Relaxed structures from a DFT study of perovskite CaTiO3 with 2 Sc for Ti and 1 O vacancy in 8 formula units; lowest arrangement found, stress-free

They can include metastable forms, forms that only their symmetry keeps from distorting, and reference structures, such as a clean host or a free molecule. Many lattices were held, and may come from another functional. Learned potentials proposed many of the starting structures, and made any amorphous part.

A crystal, started in the perovskite structure (8 Ca, 23 O, 2 Sc and 6 Ti atoms), loosely relaxed in PBEsol with the lattice free:
39
Lattice="7.6654 -0.0155 0.0442 -0.0158 7.7774 -0.0398 0.0442 -0.0399 7.6771" pbc="T T T"
Ca 3.939 3.824 0.014
O 6.002 2.142 0.058
Ca 0.098 3.747 0.146
O 5.954 5.125 0.184
O 2.065 4.057 1.406
O 3.896 6.159 1.559
O 6.216 7.745 1.56
Ti 5.778 5.986 1.835
Ti 5.859 1.778 1.871
Ti 1.897 5.837 1.883
Sc 1.998 2.045 1.973
O 4.111 2.436 1.952
O 0.015 5.646 2.223
O 1.921 0.034 2.346
O 7.49 2.525 2.265
O 5.403 5.734 3.666
Ca 0.07 7.718 3.748
O 5.564 1.248 3.845
O 2.246 5.494 3.804
Ca 3.745 7.439 3.787
O 2.054 2.429 3.941
Ca 0.231 3.984 3.983
Ca 3.893 3.81 4.061
O 5.976 3.647 5.337
O 0.059 6.115 5.389
O 2.255 -0.001 5.493
O 7.684 1.518 5.566
Ti 5.783 1.767 5.636
Ti 1.977 1.865 5.739
Ti 1.895 5.709 5.808
Sc 5.774 5.67 5.788
O 3.851 2.186 5.978
O 1.556 3.894 6.041
O 3.765 5.491 6.058
O 5.5 7.685 6.181
Ca 7.671 0.021 7.36
Ca 3.579 7.653 7.438
O 1.645 6.25 7.634
O 1.735 1.615 7.653

A crystal, started in the perovskite structure (8 Ca, 23 O, 2 Sc and 6 Ti atoms), relaxed in PBEsol with the lattice free:
39
Lattice="7.6503 0.0008 0.0279 0.0008 7.8061 -0.0051 0.0279 -0.0052 7.655" pbc="T T T"
O 1.641 5.69 0.016
O 6.024 5.479 0.224
O 2.205 0.086 1.533
O 7.461 2.192 1.577
O 3.828 5.571 1.683
Sc 1.954 2.079 1.864
Ti 1.986 5.905 1.914
Ti 5.682 1.73 1.954
Ti 5.829 6.004 1.989
O 4.047 2.599 2.142
O 7.613 6.499 2.147
O 5.203 7.751 2.087
O 1.599 4.132 2.329
O 5.75 5.107 3.616
O 6.099 1.795 3.807
Ca 3.623 4.081 3.828
O 1.716 1.715 3.866
Ca 7.601 3.578 3.89
O 2.241 6.284 3.864
Ca 0.165 0.054 4.023
Ca 3.704 0.263 3.977
O 3.867 2.274 5.388
O 1.597 3.977 5.399
O 0.106 6.284 5.632
O 5.391 7.721 5.58
Sc 5.827 5.691 5.686
Ti 1.945 5.784 5.707
Ti 5.807 1.803 5.826
Ti 2.054 1.943 5.792
O 6.15 3.678 5.904
O 0.051 1.57 6.033
O 3.818 5.473 6.002
O 2.304 0.092 6.065
Ca 0.2 3.819 7.485
O 2.171 2.542 7.559
Ca 4.075 3.827 7.621
Ca 3.938 7.491 7.611
Ca 0.366 7.649 7.609
O 5.346 1.673 7.671

A crystal, started in the perovskite structure (8 Ca, 23 O, 2 Sc and 6 Ti atoms), relaxed in r2SCAN+rVV10 with the lattice free:
39
Lattice="7.6631 0.0019 0.0275 0.002 7.81 -0.0064 0.0274 -0.0064 7.6683" pbc="T T T"
O 1.649 5.7 0.012
O 6.037 5.512 0.221
O 2.217 0.079 1.548
O 7.478 2.151 1.567
O 3.834 5.566 1.684
Sc 1.96 2.076 1.868
Ti 1.992 5.91 1.921
Ti 5.693 1.729 1.959
Ti 5.838 6.009 1.995
O 4.057 2.597 2.141
O 5.215 7.756 2.102
O 7.624 6.5 2.154
O 1.584 4.131 2.308
O 5.758 5.108 3.617
O 6.11 1.819 3.81
Ca 3.631 4.078 3.84
O 1.723 1.723 3.873
Ca 7.621 3.602 3.907
O 2.248 6.272 3.864
Ca 0.153 0.063 4.028
Ca 3.705 0.258 3.976
O 3.875 2.273 5.404
O 1.609 3.976 5.42
O 0.11 6.271 5.625
O 5.414 7.729 5.575
Sc 5.837 5.698 5.694
Ti 1.948 5.791 5.722
Ti 5.812 1.811 5.834
Ti 2.053 1.943 5.802
O 6.156 3.683 5.927
O 0.05 1.574 6.039
O 3.826 5.481 6.003
O 2.304 0.088 6.067
Ca 0.206 3.823 7.513
O 2.178 2.525 7.572
Ca 4.078 3.828 7.63
Ca 3.945 7.49 7.62
Ca 0.345 7.662 7.63
O 5.357 1.665 7.682

A crystal, started in the perovskite structure (8 Ca, 23 O, 2 Sc and 6 Ti atoms), relaxed in LDA with the lattice free:
39
Lattice="7.5583 -0.0006 0.0294 -0.0006 7.7246 -0.0071 0.0293 -0.0071 7.5804" pbc="T T T"
O 1.616 5.632 0.019
O 5.97 5.442 0.208
O 2.194 0.082 1.515
O 7.381 2.159 1.547
O 3.796 5.499 1.662
Sc 1.934 2.058 1.841
Ti 5.613 1.708 1.928
Ti 1.934 5.853 1.902
Ti 5.735 5.924 1.971
O 3.997 2.578 2.127
O 7.532 6.428 2.134
O 5.136 7.664 2.081
O 1.578 4.085 2.314
O 5.686 5.027 3.586
O 1.692 1.692 3.826
O 6.038 1.775 3.771
Ca 3.562 4.046 3.79
O 2.227 6.221 3.823
Ca 3.65 0.278 3.927
Ca 7.511 3.534 3.856
Ca 0.145 0.059 3.982
O 3.83 2.258 5.324
O 1.575 3.933 5.345
O 5.32 7.635 5.506
Sc 5.76 5.626 5.623
O 0.105 6.235 5.576
Ti 2.01 1.923 5.74
Ti 1.925 5.738 5.656
Ti 5.715 1.783 5.757
O 6.086 3.636 5.861
O 2.288 0.081 6.012
O 0.061 1.551 5.979
O 3.777 5.408 5.958
Ca 0.205 3.781 7.41
O 2.16 2.531 7.486
Ca 4.041 3.783 7.548
Ca 3.901 7.386 7.536
Ca 0.343 7.563 7.538
O 5.272 1.633 7.598
